Relaxed surfaces of CrNbCoNiO6 (Pna21)

Miller indices refer to the conventional cell with roughly a = 5.1 Å, b = 8.8 Å, c = 9.5 Å. A slab's termination, or an adsorbate's site, needn't be the most stable one. Unless it was free, the lattice is the bulk crystal's, which may come from another functional.

A (010) slab (4 Co, 4 Cr, 4 Nb, 4 Ni and 24 O atoms), relaxed in r2SCAN+rVV10:
40
Lattice="5.105 0 0 0 9.5284 0 0 0 22.231" pbc="T T F"
O 2.492 5.604 7.366
O 0.458 7.79 7.405
O 4.494 2.859 7.635
O 2.7 0.791 7.652
Ni 1.025 1.856 7.731
Co 4.033 4.663 7.713
Cr 4.039 8.928 7.834
Nb 1.521 6.749 8.473
O 5.071 0.605 8.812
O 3.187 7.738 8.928
O 1.818 3.053 9.046
O 0.143 5.383 9.003
Nb 3.406 2.014 9.141
O 0.854 7.561 10.26
Co 1.073 9.451 10.284
O 2.826 0.71 10.415
O 4.351 3.147 10.391
Cr 0.905 4.196 10.393
Ni 4.16 6.625 10.356
O 2.492 5.368 10.509
O 5.045 5.367 11.722
O 0.274 0.711 11.819
O 1.799 3.147 11.841
Cr 3.457 4.197 11.84
Ni 1.607 6.625 11.877
Co 3.626 9.451 11.95
O 3.406 7.561 11.973
Nb 0.853 2.015 13.093
O 4.37 3.054 13.186
O 2.695 5.384 13.229
O 0.634 7.738 13.305
O 2.518 0.606 13.421
Nb 4.072 6.75 13.761
Cr 1.486 8.928 14.398
Ni 3.577 1.857 14.502
Co 1.481 4.666 14.521
O 0.147 0.792 14.581
O 1.941 2.861 14.598
O 3.01 7.791 14.829
O 5.044 5.604 14.866

A (010) slab (4 Co, 4 Cr, 4 Nb, 4 Ni and 24 O atoms, net moment 2 μB), relaxed in r2SCAN+rVV10 with the first 20 atoms held:
40
Lattice="5.105 0 0 0 9.5284 0 0 0 22.231" pbc="T T F"
O 2.492 5.604 6.116
O 0.458 7.79 6.155
O 2.7 0.791 6.402
O 4.494 2.859 6.385
Ni 1.025 1.856 6.481
Co 4.033 4.663 6.463
Cr 4.039 8.928 6.584
Nb 1.521 6.749 7.223
O 5.071 0.605 7.562
O 3.187 7.738 7.678
O 1.818 3.053 7.796
O 0.143 5.383 7.753
Nb 3.406 2.014 7.891
O 0.854 7.561 9.01
Co 1.073 9.451 9.034
O 4.351 3.147 9.141
Cr 0.905 4.196 9.143
Ni 4.16 6.625 9.106
O 2.826 0.71 9.165
O 2.492 5.368 9.259
O 1.815 3.113 10.501
O 5.05 5.36 10.496
Cr 3.483 4.187 10.581
Ni 1.652 6.604 10.633
O 0.208 0.609 10.664
O 3.432 7.522 10.742
Co 3.539 9.407 10.747
Nb 0.964 1.993 11.743
O 4.46 3.033 11.884
O 2.704 5.297 12.009
O 0.726 7.664 12.071
O 2.434 0.529 12.264
Nb 4.223 6.61 12.49
Ni 3.245 2.184 12.946
Co 1.529 4.417 13.276
Cr 1.698 8.653 13.302
O 1.453 2.557 13.569
O 0.029 5.44 13.571
O 3.204 7.626 13.618
O 0.825 9.167 14.5

A (010) slab (4 Co, 4 Cr, 4 Nb, 4 Ni and 24 O atoms), relaxed in HSE06+D4 with the first 20 atoms held:
40
Lattice="5.105 0 0 0 9.5284 0 0 0 22.231" pbc="T T F"
O 2.492 5.604 6.116
O 0.458 7.79 6.155
O 2.7 0.791 6.402
O 4.494 2.859 6.385
Ni 1.025 1.856 6.481
Co 4.033 4.663 6.463
Cr 4.039 8.928 6.584
Nb 1.521 6.749 7.223
O 5.071 0.605 7.562
O 3.187 7.738 7.678
O 1.818 3.053 7.796
O 0.143 5.383 7.753
Nb 3.406 2.014 7.891
O 0.854 7.561 9.01
Co 1.073 9.451 9.034
O 4.351 3.147 9.141
Cr 0.905 4.196 9.143
Ni 4.16 6.625 9.106
O 2.826 0.71 9.165
O 2.492 5.368 9.259
O 5.049 5.347 10.462
O 0.273 0.743 10.572
O 1.804 3.155 10.586
Cr 3.465 4.206 10.586
Ni 1.595 6.625 10.624
O 3.398 7.557 10.74
Co 3.631 9.455 10.721
Nb 0.862 2.028 11.818
O 4.42 3.085 11.967
O 2.686 5.397 11.972
O 0.582 7.742 12.077
O 2.456 0.583 12.187
Nb 4.021 6.765 12.524
Cr 1.429 8.935 13.147
Ni 3.553 1.836 13.217
Co 1.438 4.651 13.235
O 0.1 0.811 13.294
O 1.941 2.825 13.326
O 4.983 5.622 13.598
O 2.95 7.782 13.59
